Relaxed structures from a DFT study of Bi on Zr's site in HfZrO4 (P-1)

They can include metastable forms and reference structures, such as a clean host or a free molecule. Learned potentials proposed many of the starting structures, and made any amorphous part.

A periodic cell (BiHf12O48Zr11, charge +1), relaxed in r2SCAN:
72
Lattice="-6.0065 5.1987 -5.2178 -6.0416 -5.2094 -5.2139 -3.3502 0.0228 10.493" pbc="T T T"
O -8.46 -0.854 -7.004
Bi -10.251 0.194 -6.748
Hf -7.352 -2.427 -6.279
Hf -7.321 2.813 -6.316
O -9.089 1.771 -6.007
O -10.937 -1.265 -5.311
O -6.281 -3.928 -5.083
O -11.393 1.278 -5.063
O -6.256 1.271 -5.115
O -8.118 -1.74 -4.399
O -8.099 3.443 -4.414
Hf -9.827 -2.823 -4.1
Hf -9.834 2.402 -4.089
Zr -6.928 -0.213 -3.697
Zr -12.072 -0.216 -3.647
O -8.661 0.878 -3.411
O -10.475 -1.357 -2.699
O -5.342 -1.361 -2.711
O -5.299 3.839 -2.706
O -5.84 -3.857 -2.469
O -10.967 1.369 -2.458
O -5.828 1.362 -2.489
O -7.645 -0.862 -1.773
O -2.498 -0.87 -1.782
O -7.619 4.323 -1.785
O -12.768 -0.864 -1.732
Zr -9.379 0.226 -1.498
Zr -4.237 0.221 -1.505
Zr -14.498 0.229 -1.449
Hf -6.483 2.793 -1.064
Hf -6.491 -2.356 -1.049
O -8.192 -3.46 -0.77
O -8.19 1.746 -0.778
O -3.053 1.756 -0.802
O -10.022 -1.273 -0.083
O -4.907 -1.265 -0.086
O -10.5 1.286 0.147
O -5.364 1.299 0.137
O -7.22 -1.738 0.843
O -7.188 3.457 0.841
O -12.343 -1.733 0.865
Hf -8.941 -2.815 1.129
Hf -8.926 2.401 1.126
Zr -11.115 -0.215 1.52
Zr -0.926 -0.234 1.511
Zr -6.029 -0.203 1.551
O -7.782 -4.324 1.844
O -12.881 0.887 1.83
O -7.764 0.88 1.827
O -2.623 0.879 1.809
O -9.588 -1.347 2.537
O -4.44 -1.34 2.532
O -9.546 3.859 2.551
O -10.079 -3.841 2.79
O -10.066 1.373 2.761
O -4.924 1.36 2.76
O -6.755 -0.863 3.465
Zr -8.482 0.233 3.747
Zr -3.344 0.229 3.744
Hf -5.583 -2.366 4.177
Hf -5.558 2.82 4.172
O -7.307 -3.44 4.469
O -7.283 1.753 4.456
O -9.138 -1.267 5.165
O -4.002 -1.266 5.151
O -9.126 3.94 5.167
O -4.472 1.294 5.378
O -6.324 -1.724 6.079
Hf -8.055 -2.761 6.346
Hf -8.016 2.389 6.342
Zr -5.129 -0.201 6.789
O -6.868 0.884 7.068

A periodic cell (BiHf12O48Zr11, charge -1), relaxed in r2SCAN:
72
Lattice="-6.0065 5.1987 -5.2178 -6.0416 -5.2094 -5.2139 -3.3502 0.0228 10.493" pbc="T T T"
O -8.303 -0.877 -7.049
Bi -10.204 0.171 -6.734
Hf -7.323 -2.432 -6.296
Hf -7.322 2.836 -6.295
O -9.047 1.892 -5.983
O -11.004 -1.402 -5.176
O -6.258 -3.949 -5.139
O -6.252 1.264 -5.108
O -11.465 1.363 -4.962
O -8.105 -1.756 -4.399
O -8.073 3.48 -4.373
Hf -9.84 -2.816 -4.097
Hf -9.809 2.407 -4.102
Zr -12.042 -0.223 -3.66
Zr -6.907 -0.234 -3.685
O -8.649 0.861 -3.422
O -5.413 3.73 -2.766
O -10.442 -1.355 -2.658
O -5.287 -1.34 -2.711
O -5.948 -3.757 -2.589
O -5.825 1.308 -2.472
O -10.933 1.359 -2.43
O -7.622 -0.875 -1.773
O -2.463 -0.821 -1.776
O -12.756 -0.859 -1.733
O -7.605 4.358 -1.738
Zr -14.493 0.232 -1.476
Zr -9.359 0.22 -1.491
Zr -4.23 0.221 -1.5
Hf -6.443 -2.39 -1.069
Hf -6.465 2.801 -1.055
O -8.192 -3.439 -0.791
O -8.174 1.743 -0.779
O -3.053 1.783 -0.814
O -10.022 -1.275 -0.078
O -4.885 -1.264 -0.09
O -10.478 1.29 0.142
O -5.363 1.253 0.134
O -7.225 -1.708 0.822
O -7.259 3.492 0.841
O -12.341 -1.754 0.866
Hf -8.917 -2.811 1.117
Hf -8.93 2.407 1.126
Zr -11.111 -0.221 1.527
Zr -6.024 -0.215 1.541
Zr -0.882 -0.211 1.528
O -12.845 0.892 1.697
O -7.781 -4.333 1.822
O -2.651 0.842 1.792
O -7.751 0.893 1.821
O -9.458 -1.351 2.511
O -4.441 -1.345 2.53
O -9.549 3.874 2.532
O -10.078 -3.828 2.756
O -10.052 1.389 2.767
O -4.935 1.375 2.755
O -6.729 -0.842 3.473
Zr -8.484 0.227 3.732
Zr -3.332 0.236 3.727
Hf -5.574 -2.37 4.17
Hf -5.558 2.82 4.174
O -7.319 -3.404 4.41
O -7.284 1.756 4.438
O -4.004 -1.261 5.136
O -9.094 3.947 5.146
O -9.125 -1.267 5.169
O -4.466 1.294 5.363
O -6.316 -1.719 6.072
Hf -8.052 -2.79 6.343
Hf -8.034 2.379 6.346
Zr -5.129 -0.199 6.777
O -6.862 0.888 7.056

A periodic cell (BiHf12O48Zr11, atomic moments summing to 0.9 μB), relaxed in r2SCAN:
72
Lattice="-6.0065 5.1987 -5.2178 -6.0416 -5.2094 -5.2139 -3.3502 0.0228 10.493" pbc="T T T"
O -8.376 -0.865 -7.023
Bi -10.218 0.189 -6.732
Hf -7.337 -2.428 -6.282
Hf -7.32 2.829 -6.299
O -9.067 1.845 -5.994
O -10.974 -1.337 -5.236
O -6.27 -3.937 -5.108
O -6.253 1.272 -5.106
O -11.432 1.327 -5.005
O -8.111 -1.746 -4.393
O -8.082 3.462 -4.385
Hf -9.834 -2.817 -4.097
Hf -9.822 2.405 -4.091
Zr -12.057 -0.216 -3.65
Zr -6.917 -0.221 -3.687
O -8.655 0.871 -3.412
O -10.458 -1.354 -2.674
O -5.313 -1.347 -2.707
O -5.355 3.783 -2.732
O -5.891 -3.805 -2.526
O -5.827 1.335 -2.473
O -10.949 1.365 -2.437
O -7.632 -0.867 -1.77
O -2.476 -0.839 -1.773
O -7.611 4.345 -1.755
O -12.76 -0.855 -1.727
Zr -14.494 0.233 -1.457
Zr -9.368 0.225 -1.489
Zr -4.233 0.223 -1.497
Hf -6.466 -2.372 -1.053
Hf -6.474 2.8 -1.055
O -8.193 -3.447 -0.778
O -8.183 1.747 -0.775
O -3.056 1.774 -0.806
O -10.021 -1.27 -0.075
O -4.895 -1.26 -0.082
O -5.365 1.278 0.14
O -10.491 1.29 0.15
O -7.222 -1.721 0.839
O -12.341 -1.74 0.872
O -7.221 3.473 0.851
Hf -8.927 -2.811 1.125
Hf -8.928 2.406 1.131
Zr -11.111 -0.216 1.526
Zr -6.028 -0.206 1.549
Zr -0.902 -0.22 1.525
O -7.781 -4.327 1.838
O -12.863 0.891 1.771
O -7.76 0.887 1.829
O -2.638 0.861 1.804
O -9.524 -1.347 2.528
O -4.44 -1.341 2.534
O -9.546 3.87 2.546
O -10.078 -3.832 2.777
O -10.059 1.384 2.769
O -4.93 1.37 2.761
O -6.741 -0.849 3.474
Zr -8.481 0.232 3.746
Zr -3.338 0.235 3.739
Hf -5.578 -2.365 4.18
Hf -5.558 2.824 4.178
O -7.314 -3.418 4.444
O -7.285 1.759 4.449
O -4.002 -1.26 5.149
O -9.132 -1.265 5.172
O -9.109 3.947 5.161
O -4.469 1.297 5.374
O -6.32 -1.72 6.082
Hf -8.026 2.388 6.349
Hf -8.053 -2.774 6.351
Zr -5.13 -0.197 6.787
O -6.866 0.889 7.067

A periodic cell (BiHf24O96Zr23, charge +1), relaxed in r2SCAN:
144
Lattice="4.2063 -10.4216 -5.2528 -4.2767 -10.3946 5.2606 -6.9153 -0.0147 -10.4522" pbc="T T T"
Zr -3.64 -10.659 -14.204
O -2.508 -9.077 -12.964
O -4.322 -11.304 -12.274
O -4.315 -6.088 -12.259
Bi -0.919 -10.232 -12.024
Hf -3.194 -12.836 -11.556
Hf -3.162 -7.582 -11.543
O -4.893 -13.889 -11.266
O -4.863 -8.682 -11.266
O -6.743 -16.906 -10.568
O -6.717 -11.701 -10.566
O -1.6 -11.695 -10.585
O -6.708 -6.497 -10.567
O -6.692 -1.294 -10.563
O -2.054 -9.146 -10.338
O -3.93 -17.363 -9.657
O -3.898 -12.174 -9.652
O -3.893 -6.959 -9.651
Hf -5.654 -18.406 -9.391
Hf -5.639 -13.238 -9.359
Hf -5.625 -8.026 -9.368
Hf -0.487 -8.024 -9.359
Hf -5.581 -2.835 -9.388
Zr -7.875 -15.839 -8.927
Zr -2.733 -15.842 -8.941
Zr -7.849 -10.638 -8.925
Zr -2.734 -10.64 -8.92
Zr -7.839 -5.432 -8.933
Zr -2.695 -5.433 -8.941
O -4.467 -14.752 -8.66
O -4.451 -9.541 -8.658
O 0.678 -9.549 -8.682
O -4.428 -4.342 -8.667
O -6.295 -16.988 -7.951
O -6.262 -11.772 -7.95
O -1.139 -11.783 -7.976
O -6.25 -6.56 -7.953
O -1.115 -6.572 -7.962
O -6.212 -1.367 -7.946
O -6.769 -14.265 -7.713
O -1.631 -14.272 -7.733
O -6.755 -9.05 -7.72
O -1.628 -9.059 -7.731
O -6.741 -3.839 -7.728
O -3.45 -16.501 -7.025
O -8.566 -11.286 -6.999
O -3.442 -11.288 -7.016
O 1.695 -11.295 -7.044
O -8.556 -6.077 -7.009
O -3.421 -6.077 -7.02
Zr -0.037 -10.201 -6.76
Zr -5.181 -15.4 -6.737
Zr -5.172 -10.184 -6.743
Zr -5.153 -4.981 -6.745
Hf -2.26 -18.004 -6.331
Hf -7.397 -12.801 -6.301
Hf -2.27 -12.81 -6.318
Hf -7.384 -7.585 -6.309
Hf -2.256 -7.597 -6.314
O 1.156 -8.681 -6.053
O -4.022 -19.053 -6.017
O -9.119 -13.873 -6.014
O -3.989 -13.884 -6.029
O -9.104 -8.664 -6.012
O -3.977 -8.668 -6.032
O -3.957 -3.456 -6.036
O -0.716 -16.904 -5.353
O -0.702 -11.697 -5.352
O -5.855 -16.893 -5.319
O -5.82 -11.687 -5.334
O -5.816 -6.477 -5.332
O -0.68 -6.49 -5.347
O -6.31 -14.334 -5.097
O -1.181 -14.344 -5.12
O -6.297 -9.13 -5.108
O -1.163 -9.135 -5.12
O -6.274 -3.912 -5.1
O -1.142 -3.93 -5.119
O -3.04 -17.371 -4.431
O -3.019 -12.16 -4.415
O 2.108 -12.161 -4.442
O -8.142 -12.14 -4.394
O 2.13 -6.954 -4.441
O -3 -6.949 -4.415
O -2.987 -1.745 -4.42
Hf 0.405 -8.022 -4.153
Hf -4.734 -13.236 -4.129
Hf 0.381 -13.231 -4.15
Hf -4.719 -8.016 -4.133
Hf -4.691 -2.831 -4.12
Zr -1.847 -15.845 -3.714
Zr -6.906 -10.632 -3.73
Zr -1.828 -10.634 -3.712
Zr -1.801 -5.434 -3.706
O -3.576 -14.751 -3.425
O 1.553 -14.74 -3.447
O -8.674 -9.528 -3.427
O -3.564 -9.541 -3.428
O 1.579 -9.537 -3.448
O -3.533 -4.335 -3.426
O -0.263 -16.974 -2.735
O -5.386 -11.767 -2.715
O -0.24 -11.766 -2.734
O -5.351 -6.558 -2.713
O -0.222 -6.565 -2.734
O -0.762 -19.467 -2.493
O -5.873 -14.259 -2.471
O -0.754 -14.261 -2.503
O -0.725 -9.057 -2.501
O -5.863 -9.047 -2.489
O -0.711 -3.849 -2.503
O -2.565 -16.493 -1.792
O -7.611 -11.26 -1.769
O -2.548 -11.282 -1.787
O -2.524 -6.078 -1.789
Zr -4.285 -15.391 -1.496
Zr 0.827 -15.396 -1.532
Zr -4.276 -10.184 -1.501
Zr 0.854 -10.187 -1.522
Zr -4.252 -4.981 -1.501
Zr 0.865 -4.984 -1.526
Hf -1.403 -18.007 -1.084
Hf -1.377 -12.796 -1.084
Hf -1.362 -7.596 -1.085
Hf -1.345 -2.391 -1.091
Hf -6.491 -12.823 -1.039
O -3.1 -13.867 -0.793
O -3.084 -8.666 -0.796
O -3.067 -3.459 -0.799
O -4.937 -11.684 -0.087
O -0.307 -19.531 0.131
O -0.291 -14.332 0.118
O -5.404 -9.121 0.133
O -0.27 -9.128 0.114
O -0.249 -3.922 0.109
O -2.122 -12.145 0.82
O -2.11 -6.943 0.817
Hf -3.843 -13.21 1.112
Hf -3.829 -8.016 1.107
Zr -6.069 -10.616 1.549
O -2.685 -14.73 1.815
O -2.665 -9.529 1.815
O -4.482 -11.752 2.527
Zr -3.383 -10.177 3.736

A periodic cell (BiHf24O96Zr23, charge -1), relaxed in r2SCAN:
144
Lattice="4.2063 -10.4216 -5.2528 -4.2767 -10.3946 5.2606 -6.9153 -0.0147 -10.4522" pbc="T T T"
Zr -3.608 -10.653 -14.184
O -2.625 -8.986 -13.077
O -4.303 -6.104 -12.258
O -4.328 -11.292 -12.242
Bi -0.872 -10.256 -11.998
Hf -3.184 -12.838 -11.537
Hf -3.127 -7.621 -11.55
O -4.898 -13.897 -11.257
O -4.871 -8.673 -11.267
O -6.743 -16.909 -10.56
O -6.732 -11.704 -10.557
O -6.706 -6.499 -10.559
O -6.686 -1.299 -10.586
O -1.682 -11.839 -10.446
O -2.129 -9.058 -10.233
O -3.931 -17.359 -9.658
O -3.918 -6.932 -9.652
O -3.982 -12.14 -9.643
Hf -5.664 -18.438 -9.381
Hf -5.611 -8.033 -9.363
Hf -0.473 -8.021 -9.37
Hf -5.601 -2.857 -9.376
Hf -5.646 -13.24 -9.35
Zr -7.858 -15.856 -8.912
Zr -2.734 -15.86 -8.939
Zr -2.717 -10.651 -8.932
Zr -7.844 -10.643 -8.917
Zr -7.827 -5.443 -8.916
Zr -2.697 -5.441 -8.944
O -4.462 -14.747 -8.656
O 0.681 -9.561 -8.69
O -4.427 -4.349 -8.656
O -4.459 -9.549 -8.65
O -1.106 -6.57 -7.959
O -6.34 -1.485 -8.004
O -6.248 -16.952 -7.94
O -6.272 -11.777 -7.935
O -1.111 -11.777 -7.929
O -6.246 -6.586 -7.942
O -6.772 -14.264 -7.704
O -1.623 -14.263 -7.732
O -6.763 -9.066 -7.71
O -1.601 -9.07 -7.693
O -6.742 -3.913 -7.696
O -3.416 -16.455 -7.001
O -8.57 -11.286 -6.991
O -3.432 -11.292 -7.014
O 1.709 -11.295 -7.047
O -8.552 -6.083 -7.002
O -3.409 -6.092 -7.017
Zr -5.175 -15.395 -6.733
Zr -5.164 -10.189 -6.741
Zr -0.027 -10.202 -6.75
Zr -5.148 -4.997 -6.729
Hf -2.261 -17.991 -6.303
Hf -7.402 -12.806 -6.29
Hf -2.251 -12.803 -6.312
Hf -7.385 -7.6 -6.299
Hf -2.239 -7.606 -6.312
O 1.163 -8.673 -6.055
O -9.126 -8.641 -6.053
O -3.981 -18.937 -5.986
O -9.121 -13.884 -6.02
O -3.976 -13.87 -6.032
O -3.955 -8.679 -6.029
O -3.958 -3.459 -6.036
O -5.848 -16.871 -5.312
O -0.687 -16.892 -5.338
O -5.824 -11.694 -5.333
O -0.681 -11.693 -5.334
O -5.801 -6.507 -5.327
O -0.668 -6.499 -5.344
O -6.304 -14.329 -5.091
O -1.166 -14.338 -5.116
O -6.272 -9.132 -5.115
O -1.148 -9.138 -5.101
O -6.277 -3.976 -5.094
O -1.121 -3.953 -5.109
O -3 -17.339 -4.371
O -8.15 -12.166 -4.386
O -2.992 -12.159 -4.416
O 2.108 -12.158 -4.447
O -2.987 -6.958 -4.409
O 2.142 -6.968 -4.431
O -2.986 -1.755 -4.42
Hf -4.715 -13.235 -4.129
Hf 0.402 -13.229 -4.146
Hf -4.713 -8.023 -4.129
Hf 0.419 -8.033 -4.142
Hf -4.712 -2.825 -4.117
Zr -1.821 -15.833 -3.698
Zr -6.914 -10.644 -3.719
Zr -1.81 -10.636 -3.698
Zr -1.797 -5.441 -3.7
O 1.549 -9.572 -3.455
O -8.645 -9.52 -3.537
O -3.554 -14.739 -3.412
O 1.561 -14.749 -3.442
O -3.54 -9.539 -3.426
O -3.524 -4.352 -3.426
O -0.247 -16.979 -2.723
O -5.267 -11.782 -2.738
O -0.232 -11.777 -2.721
O -5.336 -6.552 -2.717
O -0.212 -6.573 -2.727
O -0.769 -19.465 -2.515
O -5.863 -14.267 -2.471
O -0.736 -14.259 -2.489
O -0.726 -9.055 -2.486
O -5.843 -9.037 -2.492
O -0.701 -3.855 -2.495
O -2.542 -16.477 -1.765
O -7.461 -11.283 -1.803
O -2.527 -11.275 -1.771
O -2.514 -6.081 -1.777
Zr -4.276 -15.399 -1.495
Zr 0.838 -15.4 -1.517
Zr -4.278 -10.194 -1.51
Zr 0.863 -10.192 -1.512
Zr -4.247 -4.98 -1.506
Zr 0.88 -4.997 -1.523
Hf -1.39 -18.011 -1.082
Hf -6.471 -12.83 -1.051
Hf -1.373 -12.8 -1.075
Hf -1.356 -7.601 -1.074
Hf -1.338 -2.388 -1.087
O -3.096 -13.866 -0.79
O -3.08 -8.666 -0.798
O -3.058 -3.462 -0.8
O -4.923 -11.696 -0.086
O -0.31 -19.551 0.079
O -0.298 -14.343 0.126
O -5.396 -9.129 0.13
O -0.27 -9.132 0.125
O -0.253 -3.932 0.117
O -2.118 -12.159 0.835
O -2.104 -6.957 0.831
Hf -3.837 -13.224 1.118
Hf -3.828 -8.021 1.106
Zr -6.071 -10.628 1.537
O -2.678 -14.745 1.815
O -2.67 -9.546 1.798
O -4.482 -11.76 2.518
Zr -3.389 -10.176 3.727

A periodic cell (BiHf24O96Zr23, atomic moments summing to 0.9 μB), relaxed in r2SCAN:
144
Lattice="4.2063 -10.4216 -5.2528 -4.2767 -10.3946 5.2606 -6.9153 -0.0147 -10.4522" pbc="T T T"
Zr -3.621 -10.657 -14.194
O -2.565 -9.032 -13.024
O -4.325 -11.298 -12.256
O -4.308 -6.096 -12.258
Bi -0.892 -10.241 -12.013
Hf -3.189 -12.84 -11.548
Hf -3.142 -7.604 -11.546
O -4.898 -13.895 -11.261
O -4.868 -8.678 -11.266
O -6.742 -16.908 -10.563
O -6.723 -11.703 -10.561
O -6.706 -6.499 -10.563
O -6.687 -1.296 -10.576
O -1.646 -11.772 -10.514
O -2.094 -9.097 -10.279
O -3.929 -17.362 -9.657
O -3.938 -12.162 -9.644
O -3.904 -6.947 -9.65
Hf -5.658 -18.424 -9.384
Hf -5.642 -13.241 -9.354
Hf -5.617 -8.029 -9.365
Hf -0.48 -8.021 -9.362
Hf -5.593 -2.845 -9.38
Zr -2.731 -15.851 -8.941
Zr -7.864 -15.848 -8.918
Zr -7.846 -10.641 -8.921
Zr -2.725 -10.645 -8.923
Zr -7.832 -5.44 -8.924
Zr -2.697 -5.437 -8.943
O -4.464 -14.751 -8.658
O 0.68 -9.557 -8.685
O -4.457 -9.547 -8.654
O -4.429 -4.347 -8.66
O -1.124 -11.781 -7.951
O -1.111 -6.57 -7.959
O -6.279 -1.43 -7.975
O -6.27 -16.968 -7.945
O -6.267 -11.774 -7.943
O -6.247 -6.574 -7.946
O -6.769 -14.264 -7.707
O -1.627 -14.267 -7.732
O -6.757 -9.06 -7.715
O -1.61 -9.065 -7.708
O -6.74 -3.883 -7.71
O -3.43 -16.475 -7.014
O -8.566 -11.288 -6.996
O -3.435 -11.291 -7.01
O 1.702 -11.295 -7.045
O -8.555 -6.083 -7.005
O -3.413 -6.085 -7.017
Zr -0.031 -10.202 -6.753
Zr -5.176 -15.399 -6.734
Zr -5.165 -10.188 -6.742
Zr -5.148 -4.993 -6.736
Hf -2.258 -17.996 -6.318
Hf -7.399 -12.804 -6.295
Hf -2.259 -12.807 -6.313
Hf -7.385 -7.595 -6.303
Hf -2.246 -7.602 -6.31
O 1.161 -8.678 -6.053
O -4.001 -18.983 -6.001
O -9.12 -13.878 -6.016
O -3.981 -13.878 -6.03
O -9.115 -8.655 -6.033
O -3.965 -8.674 -6.03
O -3.957 -3.456 -6.039
O -5.851 -16.88 -5.315
O -0.699 -16.896 -5.345
O -5.819 -11.694 -5.335
O -0.69 -11.696 -5.341
O -5.809 -6.495 -5.329
O -0.672 -6.495 -5.344
O -6.305 -14.332 -5.093
O -1.171 -14.342 -5.118
O -6.282 -9.131 -5.111
O -1.154 -9.139 -5.109
O -6.274 -3.946 -5.098
O -1.129 -3.942 -5.113
O -3.018 -17.353 -4.401
O -8.144 -12.154 -4.39
O -3.004 -12.161 -4.413
O 2.11 -12.163 -4.443
O -2.992 -6.954 -4.41
O 2.137 -6.961 -4.436
O -2.985 -1.749 -4.423
Hf -4.722 -13.237 -4.129
Hf 0.393 -13.232 -4.147
Hf -4.714 -8.019 -4.13
Hf 0.413 -8.029 -4.147
Hf -4.703 -2.827 -4.12
Zr -1.831 -15.84 -3.706
Zr -6.906 -10.64 -3.729
Zr -1.818 -10.636 -3.703
Zr -1.798 -5.438 -3.704
O 1.566 -9.554 -3.451
O -8.657 -9.526 -3.486
O -3.563 -14.747 -3.417
O 1.558 -14.748 -3.444
O -3.551 -9.54 -3.427
O -3.528 -4.341 -3.429
O -0.253 -16.979 -2.73
O -5.326 -11.776 -2.729
O -0.235 -11.773 -2.728
O -5.341 -6.555 -2.715
O -0.216 -6.569 -2.729
O -0.765 -19.466 -2.503
O -5.865 -14.265 -2.473
O -0.744 -14.26 -2.495
O -0.724 -9.057 -2.493
O -5.85 -9.043 -2.49
O -0.705 -3.853 -2.499
O -2.553 -16.486 -1.779
O -7.528 -11.275 -1.788
O -2.538 -11.28 -1.779
O -2.518 -6.079 -1.783
Zr -4.28 -15.395 -1.494
Zr 0.833 -15.399 -1.523
Zr -4.275 -10.189 -1.505
Zr 0.86 -10.19 -1.517
Zr -4.249 -4.979 -1.506
Zr 0.874 -4.99 -1.524
Hf -1.395 -18.008 -1.083
Hf -1.374 -12.798 -1.079
Hf -1.358 -7.599 -1.079
Hf -1.339 -2.39 -1.089
Hf -6.476 -12.83 -1.046
O -3.096 -13.867 -0.791
O -3.08 -8.668 -0.797
O -3.061 -3.461 -0.799
O -4.928 -11.69 -0.086
O -0.308 -19.541 0.102
O -0.294 -14.338 0.122
O -5.398 -9.127 0.132
O -0.269 -9.131 0.12
O -0.25 -3.928 0.113
O -2.12 -12.151 0.827
O -2.107 -6.949 0.823
Hf -3.839 -13.218 1.115
Hf -3.828 -8.02 1.106
Zr -6.068 -10.623 1.544
O -2.68 -14.738 1.816
O -2.666 -9.537 1.806
O -4.481 -11.757 2.522
Zr -3.384 -10.178 3.729

A periodic cell (BiHf12O48Zr11, charge +1), relaxed in HSE06:
72
Lattice="-6.0065 5.1987 -5.2178 -6.0416 -5.2094 -5.2139 -3.3502 0.0228 10.493" pbc="T T T"
O -8.504 -0.863 -7.016
Bi -10.251 0.191 -6.753
Hf -7.357 -2.422 -6.281
Hf -7.329 2.808 -6.319
O -9.098 1.733 -6.006
O -10.925 -1.237 -5.332
O -6.279 -3.934 -5.077
O -11.391 1.272 -5.061
O -6.253 1.263 -5.11
O -8.111 -1.73 -4.404
O -8.1 3.454 -4.424
Hf -9.821 -2.823 -4.099
Hf -9.835 2.398 -4.088
Zr -6.931 -0.212 -3.693
Zr -12.074 -0.208 -3.645
O -8.645 0.884 -3.395
O -5.358 -1.353 -2.713
O -10.488 -1.346 -2.706
O -5.303 3.861 -2.71
O -5.813 -3.878 -2.453
O -10.953 1.359 -2.454
O -5.814 1.353 -2.489
O -7.659 -0.866 -1.786
O -2.518 -0.881 -1.799
O -7.635 4.315 -1.805
O -12.785 -0.868 -1.749
Zr -14.496 0.227 -1.451
Zr -9.374 0.225 -1.501
Zr -4.234 0.22 -1.51
Hf -6.482 2.797 -1.068
Hf -6.492 -2.357 -1.047
O -8.195 -3.473 -0.764
O -8.19 1.734 -0.773
O -3.053 1.739 -0.794
O -10.026 -1.264 -0.087
O -4.91 -1.253 -0.089
O -5.36 1.295 0.14
O -10.494 1.278 0.152
O -7.219 -1.721 0.838
O -7.176 3.471 0.832
O -12.339 -1.718 0.857
Hf -8.941 -2.815 1.13
Hf -8.92 2.403 1.127
Zr -11.118 -0.212 1.525
Zr -0.929 -0.236 1.512
Zr -6.032 -0.2 1.555
O -7.748 0.887 1.844
O -2.605 0.885 1.824
O -7.768 -4.317 1.861
O -12.87 0.887 1.859
O -9.608 -1.337 2.538
O -4.454 -1.33 2.53
O -9.561 3.868 2.549
O -10.067 -3.852 2.793
O -10.053 1.36 2.763
O -4.909 1.351 2.762
O -6.769 -0.866 3.451
Zr -8.479 0.232 3.746
Zr -3.341 0.227 3.741
Hf -5.585 -2.365 4.176
Hf -5.561 2.822 4.169
O -7.308 -3.456 4.476
O -7.286 1.741 4.463
O -4.005 -1.257 5.147
O -9.14 -1.259 5.161
O -9.134 3.946 5.163
O -4.469 1.285 5.381
O -6.32 -1.712 6.073
Hf -8.05 -2.764 6.348
Hf -8.013 2.392 6.345
Zr -5.133 -0.2 6.793
O -6.853 0.889 7.082

A periodic cell (BiHf12O48Zr11, charge -1), relaxed in HSE06:
72
Lattice="-6.0065 5.1987 -5.2178 -6.0416 -5.2094 -5.2139 -3.3502 0.0228 10.493" pbc="T T T"
O -8.325 -0.877 -7.063
Bi -10.185 0.177 -6.733
Hf -7.327 -2.427 -6.3
Hf -7.323 2.837 -6.294
O -9.047 1.873 -5.984
O -11.008 -1.394 -5.174
O -6.259 -3.96 -5.139
O -6.249 1.255 -5.105
O -11.461 1.353 -4.96
O -8.102 -1.744 -4.403
O -8.069 3.492 -4.378
Hf -9.84 -2.817 -4.098
Hf -9.806 2.403 -4.104
Zr -12.046 -0.22 -3.661
Zr -6.907 -0.234 -3.684
O -8.632 0.862 -3.405
O -5.423 3.742 -2.769
O -10.454 -1.342 -2.659
O -5.298 -1.33 -2.712
O -5.934 -3.769 -2.589
O -5.814 1.297 -2.469
O -10.92 1.345 -2.428
O -12.77 -0.86 -1.75
O -7.636 -0.879 -1.791
O -2.478 -0.825 -1.794
O -7.62 4.356 -1.754
Zr -14.492 0.231 -1.478
Zr -9.357 0.218 -1.491
Zr -4.23 0.218 -1.501
Hf -6.447 -2.394 -1.07
Hf -6.466 2.804 -1.054
O -8.199 -3.453 -0.788
O -8.175 1.73 -0.776
O -3.059 1.77 -0.812
O -10.026 -1.261 -0.077
O -4.887 -1.257 -0.094
O -5.362 1.242 0.137
O -10.475 1.281 0.146
O -7.22 -1.695 0.817
O -7.257 3.504 0.839
O -12.339 -1.74 0.863
Hf -8.915 -2.808 1.116
Hf -8.928 2.406 1.126
Zr -11.114 -0.22 1.532
Zr -6.026 -0.215 1.542
Zr -0.885 -0.21 1.531
O -12.828 0.897 1.723
O -7.768 -4.33 1.839
O -2.639 0.843 1.807
O -7.735 0.896 1.837
O -9.469 -1.339 2.51
O -4.452 -1.335 2.525
O -9.562 3.886 2.529
O -10.067 -3.839 2.758
O -10.038 1.377 2.769
O -4.924 1.364 2.757
O -6.741 -0.844 3.458
Zr -8.48 0.224 3.73
Zr -3.331 0.233 3.726
Hf -5.574 -2.371 4.168
Hf -5.558 2.824 4.176
O -7.322 -3.416 4.414
O -7.288 1.745 4.443
O -4.008 -1.252 5.133
O -9.098 3.958 5.141
O -9.128 -1.259 5.165
O -4.464 1.286 5.366
O -6.314 -1.707 6.068
Hf -8.052 -2.795 6.344
Hf -8.036 2.381 6.346
Zr -5.131 -0.196 6.777
O -6.849 0.891 7.071
